Relaxed structures: R-3m NaN3(01-12) on R-3m B6O(01-12)

3 cells of NaN3(01-12) on 2 of B6O(01-12), with [01-1-1] along [2-1-10]; the film is strained by −2.0% and −3.7% in the plane and +2.1% along its normal. The learned potential PET-MAD placed the film on the substrate, for up to three pairs of terminations. DFT then relaxed up to 6 Å on each side of the interface, with the rest of the substrate held and the rest of the film rigid, and the same atoms of each slab alone.

The interface (120 B, 63 N, 21 Na and 20 O atoms), relaxed in r2SCAN+rVV10:
224
Lattice="0 5.3727 0 -10.2609 0 0 0 0 51.2" pbc="T T F"
B -9.39 2.69 6.768
B -4.259 2.69 6.768
B -8.013 1.88 7.03
B -2.883 1.88 7.03
B -8.014 3.498 7.035
B -2.884 3.498 7.035
O -10.141 0.002 7.341
O -5.011 0.002 7.341
B -9.52 1.202 7.694
B -4.389 1.202 7.694
B -9.519 4.173 7.695
B -4.388 4.173 7.695
B -6.95 2.689 8.13
B -1.82 2.689 8.13
B -5.305 2.688 8.162
B -0.175 2.688 8.162
B -7.941 1.252 8.63
B -2.81 1.252 8.63
B -7.944 4.124 8.634
B -2.814 4.124 8.634
O -7.322 0 9.086
O -2.192 0 9.086
B -9.479 1.81 9.396
B -4.349 1.81 9.396
B -9.479 3.564 9.398
B -4.349 3.564 9.398
B -7.968 2.687 9.646
B -2.837 2.687 9.646
B -6.597 0 10.378
B -1.467 0 10.378
B -10.209 0.896 10.608
B -5.078 0.896 10.608
B -10.211 4.478 10.61
B -5.08 4.478 10.61
O -7.262 2.687 10.961
O -2.131 2.687 10.961
B -6.625 1.412 11.401
B -1.494 1.412 11.401
B -6.625 3.961 11.401
B -1.494 3.961 11.401
B -9.284 0 11.839
B -4.153 0 11.839
B -7.596 0 11.871
B -2.465 0 11.871
B -10.255 1.412 12.309
B -5.124 1.412 12.309
B -10.255 3.961 12.309
B -5.124 3.961 12.309
O -9.629 2.686 12.758
O -4.499 2.686 12.758
B -6.664 0.89 13.099
B -1.533 0.89 13.099
B -6.664 4.483 13.099
B -1.533 4.483 13.099
B -5.146 0 13.349
B -0.016 0 13.349
B -8.92 2.686 14.067
B -3.79 2.686 14.067
B -7.402 1.796 14.317
B -2.272 1.796 14.317
B -7.402 3.576 14.317
B -2.272 3.576 14.317
O -9.567 0 14.658
O -4.437 0 14.658
B -8.942 1.275 15.107
B -3.811 1.275 15.107
B -8.942 4.098 15.107
B -3.811 4.098 15.107
B -6.47 2.686 15.545
B -1.34 2.686 15.545
B -9.913 2.686 15.578
B -4.782 2.686 15.578
B -7.441 1.275 16.015
B -2.311 1.275 16.015
B -7.441 4.098 16.015
B -2.311 4.098 16.015
O -6.816 0 16.464
O -1.685 0 16.464
B -8.981 1.796 16.805
B -3.85 1.796 16.805
B -8.981 3.576 16.805
B -3.85 3.576 16.805
B -7.463 2.686 17.055
B -2.333 2.686 17.055
B -6.107 0 17.773
B -0.976 0 17.773
B -9.72 0.89 18.023
B -4.589 0.89 18.023
B -9.72 4.483 18.023
B -4.589 4.483 18.023
O -6.754 2.686 18.364
O -1.624 2.686 18.364
B -6.129 1.412 18.813
B -0.998 1.412 18.813
B -6.129 3.961 18.813
B -0.998 3.961 18.813
B -8.788 0 19.251
B -7.1 0 19.284
B -3.657 0 19.251
B -1.969 0 19.284
B -9.759 1.412 19.721
B -4.628 1.412 19.721
B -9.759 3.961 19.721
B -4.628 3.961 19.721
O -9.109 2.687 20.139
O -4.014 2.688 20.191
B -6.162 0.887 20.516
B -1.045 0.891 20.508
B -6.163 4.483 20.526
B -1.042 4.48 20.503
B -9.786 5.368 20.748
B -4.644 0.003 20.768
B -8.405 2.679 21.445
B -3.299 2.694 21.507
B -1.794 1.791 21.726
B -1.783 3.59 21.724
B -6.888 1.798 21.751
B -6.888 3.558 21.768
O -9.059 5.358 22.037
O -3.943 0.013 22.08
B -8.451 1.249 22.468
B -8.448 4.097 22.496
B -3.294 4.131 22.538
B -3.313 1.272 22.557
B -9.43 2.676 22.897
B -0.827 2.689 22.889
B -5.936 2.67 23.018
B -4.249 2.707 23.029
B -6.923 1.19 23.435
B -1.75 1.222 23.421
B -1.718 4.17 23.416
B -6.917 4.131 23.485
O -1.147 0.016 23.902
O -6.348 5.356 23.914
B -8.461 1.862 24.066
B -8.445 3.457 24.1
B -3.26 1.876 24.248
B -3.228 3.604 24.217
B -7.001 2.621 24.434
B -1.71 2.684 24.362
N -3.695 3.958 25.597
N -3.75 1.698 25.668
N -0.986 2.496 25.712
N -6.59 2.372 25.936
Na -5.353 0.198 26.022
Na -2.103 0.27 26.25
Na -8.82 0.471 26.294
N -3.896 2.846 26.28
N -0.61 3.38 26.403
N -6.827 3.295 26.641
N -0.165 4.189 27.1
N -7.102 4.225 27.263
N -2.006 0.963 28.739
N -8.855 1.161 28.678
N -5.383 1.004 28.854
Na -3.731 4.682 29.239
N -2.003 2.014 29.256
N -8.845 2.159 29.297
N -5.402 2.056 29.362
Na -0.279 4.813 29.413
Na -7.121 4.859 29.482
N -1.992 3.068 29.777
N -5.431 3.116 29.873
N -8.836 3.154 29.915
N -7.127 5.371 31.776
N -3.707 5.371 31.776
N -0.286 5.371 31.776
N -7.127 1.068 32.27
N -3.707 1.068 32.27
N -0.287 1.068 32.27
Na -8.836 3.754 32.27
Na -5.416 3.754 32.27
Na -1.996 3.754 32.27
N -7.126 2.136 32.764
N -3.706 2.136 32.764
N -0.285 2.136 32.764
N -8.837 4.244 34.689
N -5.417 4.244 34.689
N -1.996 4.244 34.689
Na -7.126 2.626 35.184
Na -3.706 2.626 35.184
Na -0.286 2.626 35.184
N -8.837 5.313 35.183
N -5.417 5.313 35.183
N -1.997 5.313 35.183
N -8.836 1.009 35.677
N -5.416 1.009 35.677
N -1.996 1.009 35.677
N -7.127 3.117 37.602
N -3.707 3.117 37.602
N -0.286 3.117 37.602
Na -8.836 1.499 38.096
Na -5.416 1.499 38.096
Na -1.996 1.499 38.096
N -7.127 4.186 38.096
N -3.707 4.186 38.096
N -0.287 4.186 38.096
N -7.126 5.254 38.59
N -3.706 5.254 38.59
N -0.285 5.254 38.59
N -8.835 2.147 40.467
N -5.414 2.147 40.467
N -1.994 2.147 40.467
Na -7.131 0.521 41.024
Na -3.711 0.521 41.024
Na -0.29 0.521 41.024
N -8.843 3.198 40.982
N -5.422 3.198 40.982
N -2.002 3.198 40.982
N -8.849 4.249 41.494
N -5.429 4.249 41.494
N -2.009 4.249 41.494
N -7.132 1.071 43.493
N -3.712 1.071 43.493
N -0.291 1.071 43.493
N -7.135 2.164 43.934
N -3.715 2.164 43.934
N -0.295 2.164 43.934
Na -8.846 4.81 43.875
Na -5.426 4.81 43.875
Na -2.005 4.81 43.875
N -7.139 3.242 44.375
N -3.719 3.242 44.375
N -0.299 3.242 44.375

The strained slab of R-3m NaN3(01-12) alone (63 N and 21 Na atoms), relaxed in r2SCAN+rVV10:
84
Lattice="0 5.3727 0 -10.2609 0 0 0 0 32" pbc="T T F"
N -7.091 1.955 6.8
N -3.671 1.955 6.799
N -0.25 1.955 6.798
Na -8.803 0.384 7.313
Na -5.382 0.384 7.314
Na -1.962 0.383 7.313
N -7.093 3.028 7.257
N -3.672 3.028 7.256
N -0.252 3.027 7.256
N -7.094 4.117 7.709
N -3.674 4.117 7.709
N -0.254 4.116 7.709
N -8.805 0.96 9.669
N -5.384 0.96 9.669
N -1.963 0.96 9.668
N -8.805 2.005 10.197
N -5.385 2.005 10.198
N -1.965 2.005 10.197
Na -7.095 4.686 10.171
Na -3.675 4.686 10.171
Na -0.255 4.685 10.171
N -8.806 3.051 10.725
N -5.386 3.052 10.725
N -1.966 3.051 10.725
N -7.095 5.328 12.597
N -3.675 5.328 12.597
N -0.254 5.328 12.597
N -7.095 1.024 13.09
N -3.675 1.024 13.09
N -0.255 1.024 13.09
Na -8.804 3.71 13.091
Na -5.384 3.71 13.091
Na -1.964 3.71 13.091
N -7.094 2.093 13.585
N -3.674 2.093 13.585
N -0.253 2.093 13.585
N -8.805 4.2 15.509
N -5.385 4.2 15.509
N -1.964 4.2 15.509
Na -7.094 2.583 16.004
Na -3.674 2.583 16.004
Na -0.254 2.583 16.004
N -8.805 5.27 16.003
N -5.385 5.27 16.003
N -1.965 5.27 16.003
N -8.804 0.965 16.498
N -5.384 0.965 16.498
N -1.964 0.965 16.498
N -7.095 3.073 18.422
N -3.675 3.073 18.422
N -0.254 3.073 18.422
Na -8.804 1.455 18.917
Na -5.384 1.455 18.917
Na -1.964 1.455 18.917
N -7.095 4.142 18.916
N -3.675 4.142 18.916
N -0.255 4.142 18.916
N -7.094 5.211 19.411
N -3.674 5.211 19.411
N -0.253 5.211 19.411
N -8.803 2.103 21.287
N -5.382 2.103 21.287
N -1.962 2.103 21.287
Na -7.099 0.478 21.844
Na -3.679 0.478 21.844
Na -0.258 0.478 21.844
N -8.811 3.154 21.802
N -5.39 3.154 21.802
N -1.97 3.154 21.802
N -8.817 4.206 22.315
N -5.397 4.206 22.315
N -1.977 4.206 22.315
N -7.1 1.028 24.314
N -3.68 1.028 24.314
N -0.259 1.028 24.314
Na -8.814 4.767 24.696
Na -5.394 4.767 24.696
Na -1.973 4.767 24.696
N -7.103 2.12 24.754
N -3.683 2.12 24.754
N -0.263 2.12 24.754
N -7.107 3.198 25.195
N -3.687 3.198 25.195
N -0.267 3.198 25.195
